Relaxed structures from a DFT study of Ni on In's site in In2O3 (Ia-3)

They can include metastable forms and reference structures, such as a clean host or a free molecule. Learned potentials proposed many of the starting structures, and made any amorphous part.

A periodic cell (In63NiO96, charge -1, net moment 2 μB), relaxed in DD-r2SCAN (23.2% exact exchange):
160
Lattice="-10.079 0 10.079 -10.079 0 -10.079 0 -10.079 -10.079" pbc="T T T"
In -10.46 -10.035 -17.652
O -8.885 -8.977 -16.685
O -11.662 -8.881 -16.25
In -10.124 -7.574 -15.498
In -7.57 -9.732 -15.123
O -13.565 -8.893 -13.998
O -8.98 -8.517 -13.94
O -11.181 -6.607 -13.923
O -6.23 -8.975 -13.561
In -9.74 -10.074 -12.606
In -4.693 -10.074 -12.588
In -12.602 -7.556 -12.601
In -7.56 -7.559 -12.598
In -10.427 -5.045 -12.608
O -11.27 -8.972 -11.634
O -8.89 -6.144 -11.635
O -14.014 -8.521 -11.262
O -3.938 -8.512 -11.273
O -6.139 -6.602 -11.256
O -11.183 -3.483 -11.268
O -8.526 -8.89 -11.188
O -11.638 -6.228 -11.18
In -10.08 -7.557 -10.423
In -12.601 -9.736 -10.08
In -7.55 -5.386 -10.073
In -12.597 -4.695 -10.078
In -2.535 -9.698 -10.034
In -15.121 -7.558 -9.735
In -4.996 -7.545 -9.698
In -10.085 -2.51 -9.731
O -16.675 -8.889 -8.972
O -6.601 -8.886 -8.975
O -13.559 -6.229 -8.972
O -8.523 -3.85 -8.974
O -11.647 -1.195 -8.977
O -11.186 -8.519 -8.889
O -1.132 -8.497 -8.88
O -8.978 -6.598 -8.889
O -3.458 -6.238 -8.946
O -14.012 -3.484 -8.888
O -13.93 -8.973 -8.518
O -3.842 -8.947 -8.496
O -16.303 -6.145 -8.52
O -6.235 -6.141 -8.511
O -11.269 -3.937 -8.52
O -8.902 -1.099 -8.516
In -5.356 -10.059 -7.563
In -17.642 -7.557 -7.555
In -12.599 -7.559 -7.559
In -7.557 -7.562 -7.562
Ni -2.52 -7.559 -7.559
In -14.776 -5.038 -7.558
In -9.735 -5.04 -7.561
In -12.596 -2.517 -7.556
In -7.56 -2.52 -7.559
In -4.66 -5.084 -7.544
O -8.896 -8.974 -6.597
O -1.199 -6.171 -6.621
O -11.269 -6.146 -6.599
O -16.307 -3.934 -6.595
O -6.218 -3.94 -6.601
O -13.933 -1.12 -6.593
O -16.221 -8.521 -6.228
O -6.16 -8.524 -6.225
O -14.013 -6.6 -6.228
O -3.908 -6.622 -6.237
O -8.97 -3.486 -6.228
O -11.183 -1.56 -6.232
O -11.64 -8.89 -6.145
O -18.598 -6.233 -6.143
O -8.524 -6.23 -6.146
O -13.561 -3.856 -6.144
O -3.473 -3.845 -6.14
O -6.597 -1.19 -6.143
In -10.078 -7.56 -5.382
In -15.119 -2.517 -5.379
In -5.035 -2.529 -5.386
In -2.506 -5.42 -5.083
In -12.595 -0.316 -5.059
In -7.557 -9.739 -5.039
In -12.598 -5.383 -5.037
In -17.643 -4.703 -5.041
In -7.552 -4.699 -5.044
In -15.119 -7.561 -4.694
In -5.02 -7.555 -4.723
In -10.082 -2.516 -4.702
O -13.561 -8.89 -3.937
O -8.974 -8.523 -3.851
O -11.185 -6.598 -3.856
O -16.673 -6.228 -3.929
O -6.595 -6.23 -3.935
O -11.636 -3.852 -3.933
O -1.563 -3.862 -3.94
O -14.01 -1.555 -3.852
O -8.521 -1.19 -3.934
O -16.225 -3.485 -3.849
O -6.144 -3.481 -3.849
O -3.936 -1.557 -3.849
O -6.227 -8.969 -3.484
O -13.929 -6.146 -3.483
O -3.847 -6.143 -3.478
O -18.969 -3.935 -3.48
O -8.89 -3.934 -3.484
O -11.27 -1.104 -3.484
In -9.743 -10.076 -2.515
In -12.597 -7.563 -2.516
In -7.56 -7.559 -2.519
In -15.459 -5.045 -2.511
In -10.42 -5.04 -2.516
In -5.377 -5.042 -2.523
In -17.639 -2.52 -2.519
In -12.599 -2.52 -2.519
In -7.56 -2.52 -2.519
In -2.52 -2.52 -2.519
In -14.779 0 -2.522
O -11.273 -8.975 -1.56
O -8.893 -6.149 -1.554
O -13.929 -3.936 -1.554
O -3.851 -3.93 -1.553
O -16.309 -1.106 -1.554
O -6.23 -1.104 -1.558
O -6.145 -6.595 -1.187
O -11.189 -3.484 -1.186
O -19.054 -1.559 -1.189
O -8.974 -1.555 -1.189
O -8.524 -8.889 -1.103
O -11.634 -6.225 -1.119
O -16.678 -3.85 -1.104
O -6.595 -3.85 -1.105
O -13.563 -1.188 -1.105
O -3.478 -1.178 -1.099
In -10.1 -7.564 -0.315
In -15.117 -2.524 -0.336
In -5.035 -2.511 -0.339
In -7.563 -5.38 0.001
In -12.604 -4.724 0.021
In -17.647 -0.34 0.006
In -7.556 -0.337 0.003
In -10.08 -2.523 0.341
O -8.525 -3.853 1.11
O -11.638 -1.183 1.106
O -8.96 -6.594 1.187
O -14.016 -3.479 1.194
O -16.229 -1.554 1.189
O -6.144 -1.555 1.191
O -11.265 -3.92 1.555
O -8.892 -1.106 1.556
In -9.764 -5.06 2.525
In -12.603 -2.523 2.518
In -7.56 -2.52 2.52
In -15.463 0 2.522
In -10.423 -0.001 2.519
O -13.93 -1.102 3.482
O -11.186 -1.556 3.85
O -8.976 -3.485 3.85
O -6.595 -1.187 3.93
In -12.601 -0.344 5.04
In -10.085 -2.528 5.38
O -8.525 -1.19 6.146
O -11.269 -1.11 6.594

A periodic cell (In63NiO96, charge +1), relaxed in r2SCAN:
160
Lattice="-10.1569 0 10.1569 -10.1569 0 -10.1569 0 -10.1569 -10.1569" pbc="T T T"
In -10.549 -10.116 -17.811
O -9.012 -9.048 -16.812
O -11.901 -8.868 -16.521
In -10.2 -7.656 -15.625
In -7.629 -9.817 -15.23
O -13.649 -8.97 -14.112
O -9.06 -8.59 -14.054
O -11.268 -6.657 -14.089
O -6.277 -9.041 -13.66
In -12.692 -7.619 -12.702
In -7.619 -7.618 -12.695
In -10.498 -5.075 -12.706
O -11.349 -9.034 -11.727
O -8.96 -6.195 -11.73
O -14.115 -8.585 -11.357
O -11.274 -3.504 -11.354
O -8.574 -8.957 -11.264
O -3.97 -8.579 -11.302
O -6.178 -6.647 -11.337
O -11.728 -6.271 -11.299
In -10.152 -7.616 -10.502
In -12.694 -9.813 -10.155
In -7.608 -5.419 -10.16
In -12.695 -4.733 -10.162
In -2.578 -9.766 -10.114
In -15.236 -7.621 -9.812
In -5.038 -7.58 -9.765
In -10.154 -2.529 -9.816
O -16.808 -8.966 -9.033
O -6.578 -8.959 -9.03
O -11.269 -8.583 -8.96
O -9.015 -6.649 -8.964
O -13.662 -6.275 -9.044
O -8.583 -3.881 -9.04
O -14.113 -3.508 -8.964
O -11.736 -1.146 -9.047
O -1.287 -8.414 -8.867
O -3.336 -6.368 -8.869
O -14.04 -9.046 -8.582
O -16.438 -6.201 -8.584
O -6.225 -6.188 -8.578
O -11.35 -3.936 -8.586
O -8.977 -1.098 -8.588
O -3.79 -8.871 -8.413
In -5.408 -10.132 -7.585
In -17.782 -7.623 -7.618
In -12.697 -7.618 -7.617
In -7.612 -7.613 -7.616
Ni -2.54 -7.618 -7.617
In -14.892 -5.08 -7.62
In -9.812 -5.073 -7.619
In -4.688 -5.12 -7.579
In -12.698 -2.533 -7.622
In -7.619 -2.54 -7.617
O -1.291 -6.365 -6.82
O -11.354 -6.19 -6.652
O -14.049 -1.123 -6.666
O -8.957 -9.036 -6.65
O -16.443 -3.97 -6.649
O -6.26 -3.981 -6.645
O -3.793 -6.822 -6.366
O -16.38 -8.587 -6.27
O -6.202 -8.569 -6.265
O -14.125 -6.653 -6.274
O -9.05 -3.495 -6.278
O -11.283 -1.499 -6.276
O -11.732 -8.961 -6.189
O -18.816 -6.277 -6.203
O -8.587 -6.27 -6.2
O -13.664 -3.878 -6.199
O -3.501 -3.933 -6.187
O -6.654 -1.198 -6.194
In -10.159 -7.615 -5.422
In -5.084 -2.55 -5.418
In -15.246 -2.549 -5.421
In -7.628 -9.814 -5.068
In -2.503 -5.47 -5.119
In -12.701 -5.423 -5.078
In -17.795 -4.741 -5.083
In -7.621 -4.734 -5.078
In -12.729 -0.328 -5.103
In -15.243 -7.62 -4.731
In -5.054 -7.65 -4.749
In -10.164 -2.52 -4.74
O -16.82 -6.279 -3.969
O -6.635 -6.288 -3.981
O -11.729 -3.872 -3.969
O -1.569 -3.898 -3.979
O -8.591 -1.198 -3.958
O -13.667 -8.965 -3.934
O -9.049 -8.586 -3.871
O -11.28 -6.651 -3.876
O -16.357 -3.516 -3.882
O -6.199 -3.511 -3.88
O -14.125 -1.57 -3.889
O -3.964 -1.575 -3.879
O -3.882 -6.204 -3.578
O -6.268 -9.045 -3.508
O -14.045 -6.202 -3.507
O -19.117 -3.96 -3.51
O -8.963 -3.958 -3.515
O -11.368 -1.097 -3.523
In -5.417 -5.084 -2.557
In -9.82 -10.152 -2.519
In -12.702 -7.617 -2.532
In -7.619 -7.618 -2.538
In -15.581 -5.079 -2.54
In -10.502 -5.069 -2.547
In -17.773 -2.537 -2.541
In -12.697 -2.54 -2.538
In -7.622 -2.542 -2.535
In -2.54 -2.54 -2.538
In -14.893 -0.01 -2.529
In -9.813 0 -2.537
In -4.739 -0.004 -2.528
O -8.97 -6.191 -1.568
O -14.027 -3.982 -1.554
O -3.879 -3.97 -1.583
O -16.432 -1.121 -1.562
O -6.277 -1.119 -1.567
O -11.356 -9.032 -1.498
O -6.188 -6.65 -1.205
O -11.27 -3.509 -1.187
O -19.196 -1.568 -1.197
O -9.037 -1.563 -1.194
O -8.603 -8.948 -1.096
O -11.746 -6.266 -1.121
O -16.804 -3.881 -1.118
O -6.642 -3.884 -1.12
O -13.665 -1.207 -1.108
O -3.512 -1.181 -1.097
In -10.184 -7.587 -0.327
In -15.231 -2.559 -0.337
In -5.079 -2.541 -0.343
In -7.609 -5.422 -0.009
In -12.665 -4.751 0.027
In -17.774 -0.345 0.001
In -7.6 -0.338 0.007
In -10.148 -2.53 0.345
O -8.589 -3.891 1.113
O -11.73 -1.202 1.123
O -9.036 -6.667 1.188
O -14.111 -3.58 1.199
O -16.345 -1.584 1.201
O -6.177 -1.555 1.21
O -11.345 -3.956 1.589
O -8.952 -1.109 1.572
In -9.83 -5.105 2.509
In -12.696 -2.546 2.545
In -7.619 -2.54 2.54
In -15.583 -0.007 2.542
In -10.502 0.001 2.544
O -14.044 -1.144 3.51
O -9.061 -3.524 3.87
O -11.281 -1.571 3.888
O -6.649 -1.189 3.968
In -12.699 -0.346 5.086
In -10.158 -2.538 5.424
O -8.596 -1.196 6.2
O -11.359 -1.109 6.663

A periodic cell (In63NiO96, net moment 1 μB), relaxed in r2SCAN:
160
Lattice="-10.1569 0 10.1569 -10.1569 0 -10.1569 0 -10.1569 -10.1569" pbc="T T T"
In -10.552 -10.094 -17.811
O -8.998 -9.035 -16.816
O -11.864 -8.856 -16.49
In -10.188 -7.611 -15.626
In -7.635 -9.81 -15.241
O -13.652 -8.965 -14.107
O -9.056 -8.581 -14.061
O -11.259 -6.661 -14.035
O -6.282 -9.043 -13.669
In -9.819 -10.149 -12.705
In -12.694 -7.611 -12.697
In -7.618 -7.618 -12.695
In -10.496 -5.076 -12.695
O -11.356 -9.037 -11.723
O -8.955 -6.193 -11.722
O -14.116 -8.584 -11.354
O -3.978 -8.575 -11.356
O -8.589 -8.96 -11.281
O -6.181 -6.656 -11.33
O -11.727 -6.27 -11.274
O -11.272 -3.502 -11.348
In -10.153 -7.616 -10.501
In -12.695 -9.813 -10.155
In -12.693 -4.726 -10.156
In -2.596 -9.775 -10.116
In -7.602 -5.426 -10.149
In -15.234 -7.616 -9.813
In -5.048 -7.626 -9.765
In -10.155 -2.523 -9.808
O -11.728 -1.158 -9.051
O -16.801 -8.963 -9.037
O -6.665 -8.96 -9.036
O -11.268 -8.585 -8.957
O -9.031 -6.643 -8.959
O -13.66 -6.272 -9.041
O -8.583 -3.879 -9.04
O -14.113 -3.5 -8.964
O -1.276 -8.442 -8.881
O -3.373 -6.38 -8.901
O -14.038 -9.042 -8.583
O -16.428 -6.193 -8.593
O -6.238 -6.202 -8.575
O -11.351 -3.938 -8.579
O -8.973 -1.093 -8.583
O -3.891 -9.02 -8.548
In -5.42 -10.148 -7.617
In -17.771 -7.616 -7.618
In -12.697 -7.618 -7.617
In -7.622 -7.62 -7.616
Ni -2.54 -7.618 -7.617
In -14.887 -5.074 -7.621
In -9.814 -5.073 -7.618
In -4.684 -5.143 -7.58
In -12.695 -2.521 -7.62
In -7.618 -2.54 -7.617
O -11.355 -6.194 -6.651
O -1.188 -6.217 -6.686
O -6.263 -3.987 -6.651
O -8.965 -9.043 -6.641
O -16.427 -3.961 -6.648
O -14.047 -1.127 -6.649
O -3.803 -6.795 -6.352
O -16.362 -8.593 -6.275
O -6.203 -8.575 -6.27
O -14.125 -6.651 -6.276
O -9.049 -3.499 -6.278
O -11.274 -1.501 -6.28
O -11.733 -8.965 -6.193
O -18.728 -6.277 -6.198
O -8.593 -6.273 -6.197
O -13.655 -3.879 -6.201
O -3.508 -3.921 -6.183
O -6.654 -1.201 -6.194
In -10.16 -7.62 -5.421
In -5.081 -2.556 -5.426
In -15.235 -2.54 -5.42
In -7.619 -9.813 -5.07
In -2.483 -5.461 -5.118
In -12.699 -5.424 -5.079
In -17.772 -4.736 -5.077
In -7.619 -4.736 -5.081
In -12.716 -0.307 -5.112
In -5.044 -7.638 -4.765
In -15.24 -7.621 -4.733
In -10.166 -2.52 -4.743
O -13.666 -8.967 -3.959
O -16.804 -6.277 -3.953
O -6.635 -6.287 -3.982
O -11.727 -3.874 -3.97
O -1.564 -3.888 -3.965
O -8.592 -1.195 -3.964
O -9.046 -8.587 -3.87
O -11.277 -6.652 -3.88
O -16.345 -3.513 -3.877
O -6.2 -3.51 -3.882
O -14.118 -1.565 -3.883
O -3.965 -1.578 -3.886
O -3.878 -6.197 -3.565
O -6.265 -9.04 -3.509
O -14.037 -6.199 -3.511
O -19.11 -3.962 -3.503
O -8.964 -3.959 -3.517
O -11.367 -1.097 -3.524
In -5.416 -5.086 -2.559
In -9.82 -10.151 -2.518
In -12.699 -7.625 -2.537
In -7.618 -7.618 -2.538
In -15.574 -5.087 -2.529
In -10.503 -5.073 -2.544
In -17.769 -2.539 -2.536
In -12.697 -2.54 -2.538
In -7.625 -2.541 -2.54
In -2.54 -2.54 -2.538
In -14.89 -0.007 -2.533
In -4.74 -0.003 -2.538
O -8.971 -6.196 -1.568
O -14.026 -3.982 -1.552
O -3.881 -3.972 -1.578
O -16.429 -1.12 -1.56
O -6.284 -1.117 -1.574
O -11.358 -9.039 -1.511
O -6.19 -6.65 -1.206
O -11.275 -3.514 -1.194
O -19.193 -1.569 -1.195
O -9.048 -1.567 -1.2
O -8.601 -8.949 -1.094
O -11.741 -6.271 -1.126
O -16.801 -3.884 -1.113
O -6.647 -3.886 -1.125
O -13.666 -1.206 -1.107
O -3.516 -1.191 -1.112
In -10.192 -7.598 -0.312
In -15.227 -2.56 -0.334
In -5.083 -2.54 -0.35
In -7.618 -5.424 -0.007
In -12.677 -4.772 0.035
In -17.774 -0.343 0.004
In -7.622 -0.344 0
In -10.158 -2.539 0.343
O -8.588 -3.889 1.117
O -11.738 -1.2 1.124
O -9.034 -6.661 1.194
O -14.119 -3.579 1.203
O -16.344 -1.581 1.201
O -6.199 -1.572 1.195
O -11.347 -3.952 1.572
O -8.966 -1.119 1.571
In -9.817 -5.089 2.54
In -12.698 -2.559 2.543
In -7.618 -2.54 2.54
In -15.579 -0.006 2.541
In -10.506 -0.006 2.544
O -14.042 -1.141 3.503
O -9.038 -3.508 3.885
O -11.28 -1.58 3.888
O -6.648 -1.191 3.963
In -12.7 -0.353 5.079
In -10.153 -2.539 5.43
O -8.589 -1.193 6.205
O -11.356 -1.108 6.658

A periodic cell (In63NiO96, charge -1, net moment 2 μB), relaxed in r2SCAN:
160
Lattice="-10.1569 0 10.1569 -10.1569 0 -10.1569 0 -10.1569 -10.1569" pbc="T T T"
In -10.544 -10.11 -17.791
O -8.956 -9.046 -16.815
O -11.762 -8.945 -16.387
In -10.205 -7.635 -15.621
In -7.629 -9.807 -15.24
O -13.667 -8.963 -14.105
O -9.049 -8.582 -14.049
O -11.269 -6.659 -14.034
O -6.277 -9.043 -13.665
In -9.814 -10.152 -12.704
In -4.729 -10.152 -12.685
In -12.7 -7.613 -12.699
In -7.618 -7.618 -12.695
In -10.508 -5.084 -12.706
O -11.356 -9.04 -11.725
O -8.96 -6.193 -11.726
O -3.968 -8.576 -11.357
O -11.271 -3.508 -11.354
O -8.59 -8.96 -11.276
O -14.12 -8.585 -11.348
O -6.188 -6.654 -11.342
O -11.729 -6.275 -11.269
In -10.158 -7.616 -10.504
In -12.698 -9.81 -10.158
In -7.608 -5.428 -10.151
In -12.695 -4.731 -10.156
In -2.557 -9.771 -10.109
In -15.238 -7.617 -9.81
In -5.032 -7.6 -9.77
In -10.163 -2.529 -9.806
O -16.806 -8.959 -9.039
O -6.649 -8.955 -9.043
O -11.274 -8.584 -8.96
O -9.045 -6.65 -8.96
O -13.663 -6.275 -9.04
O -3.475 -6.291 -9.003
O -8.587 -3.881 -9.042
O -14.119 -3.509 -8.958
O -11.738 -1.201 -9.045
O -1.153 -8.553 -8.944
O -14.04 -9.041 -8.583
O -3.867 -9.005 -8.552
O -16.428 -6.194 -8.584
O -6.28 -6.19 -8.576
O -11.354 -3.966 -8.585
O -8.973 -1.109 -8.581
In -5.396 -10.134 -7.621
In -17.779 -7.615 -7.613
In -12.697 -7.618 -7.617
In -7.615 -7.62 -7.621
Ni -2.54 -7.618 -7.617
In -14.89 -5.077 -7.616
In -9.81 -5.079 -7.619
In -4.693 -5.125 -7.6
In -12.692 -2.536 -7.614
In -7.618 -2.539 -7.617
O -11.354 -6.195 -6.651
O -1.213 -6.231 -6.682
O -6.264 -3.97 -6.653
O -8.966 -9.041 -6.65
O -16.432 -3.963 -6.647
O -14.042 -1.13 -6.646
O -16.349 -8.586 -6.274
O -6.208 -8.588 -6.272
O -14.12 -6.652 -6.274
O -3.927 -6.683 -6.29
O -9.038 -3.511 -6.274
O -11.27 -1.57 -6.28
O -11.731 -8.96 -6.194
O -18.744 -6.28 -6.191
O -8.588 -6.277 -6.195
O -13.664 -3.887 -6.193
O -3.498 -3.877 -6.189
O -6.649 -1.198 -6.192
In -10.156 -7.619 -5.424
In -15.235 -2.536 -5.422
In -5.074 -2.549 -5.428
In -7.615 -9.813 -5.078
In -2.523 -5.465 -5.125
In -12.696 -5.425 -5.076
In -17.78 -4.739 -5.081
In -7.61 -4.735 -5.083
In -12.692 -0.316 -5.1
In -5.057 -7.613 -4.761
In -15.236 -7.62 -4.73
In -10.161 -2.535 -4.738
O -13.665 -8.961 -3.965
O -16.804 -6.275 -3.959
O -6.647 -6.277 -3.965
O -11.727 -3.883 -3.962
O -1.576 -3.893 -3.969
O -8.586 -1.198 -3.963
O -9.042 -8.588 -3.882
O -11.273 -6.651 -3.886
O -16.352 -3.511 -3.881
O -6.194 -3.507 -3.88
O -14.115 -1.567 -3.884
O -3.965 -1.57 -3.88
O -6.273 -9.036 -3.511
O -14.038 -6.196 -3.509
O -3.878 -6.191 -3.507
O -19.117 -3.964 -3.506
O -8.961 -3.963 -3.51
O -11.356 -1.113 -3.51
In -9.818 -10.154 -2.534
In -12.694 -7.622 -2.535
In -7.618 -7.618 -2.539
In -15.579 -5.084 -2.53
In -10.502 -5.079 -2.535
In -5.419 -5.082 -2.543
In -17.775 -2.539 -2.539
In -12.697 -2.539 -2.539
In -7.619 -2.54 -2.538
In -2.54 -2.539 -2.539
In -14.892 0 -2.542
O -11.359 -9.044 -1.57
O -8.964 -6.199 -1.566
O -14.038 -3.965 -1.567
O -3.882 -3.959 -1.567
O -16.433 -1.116 -1.567
O -6.277 -1.115 -1.571
O -6.195 -6.648 -1.195
O -11.278 -3.511 -1.193
O -19.2 -1.572 -1.197
O -9.042 -1.568 -1.196
O -8.59 -8.959 -1.112
O -11.726 -6.273 -1.129
O -16.808 -3.88 -1.114
O -6.647 -3.882 -1.115
O -13.667 -1.196 -1.115
O -3.504 -1.185 -1.108
In -10.18 -7.622 -0.316
In -15.233 -2.544 -0.339
In -5.074 -2.531 -0.343
In -7.622 -5.422 0.001
In -12.701 -4.762 0.023
In -17.784 -0.344 0.006
In -7.614 -0.34 0.004
In -10.158 -2.543 0.345
O -8.591 -3.885 1.122
O -11.73 -1.192 1.116
O -9.028 -6.647 1.195
O -14.123 -3.508 1.203
O -16.356 -1.568 1.197
O -6.192 -1.568 1.199
O -11.352 -3.949 1.569
O -8.962 -1.116 1.57
In -9.841 -5.101 2.544
In -12.701 -2.542 2.537
In -7.618 -2.539 2.54
In -15.584 0 2.542
In -10.504 -0.002 2.539
O -14.04 -1.113 3.508
O -9.044 -3.511 3.881
O -11.275 -1.569 3.881
O -6.646 -1.194 3.958
In -12.699 -0.348 5.079
In -10.163 -2.548 5.422
O -8.59 -1.197 6.195
O -11.354 -1.12 6.647
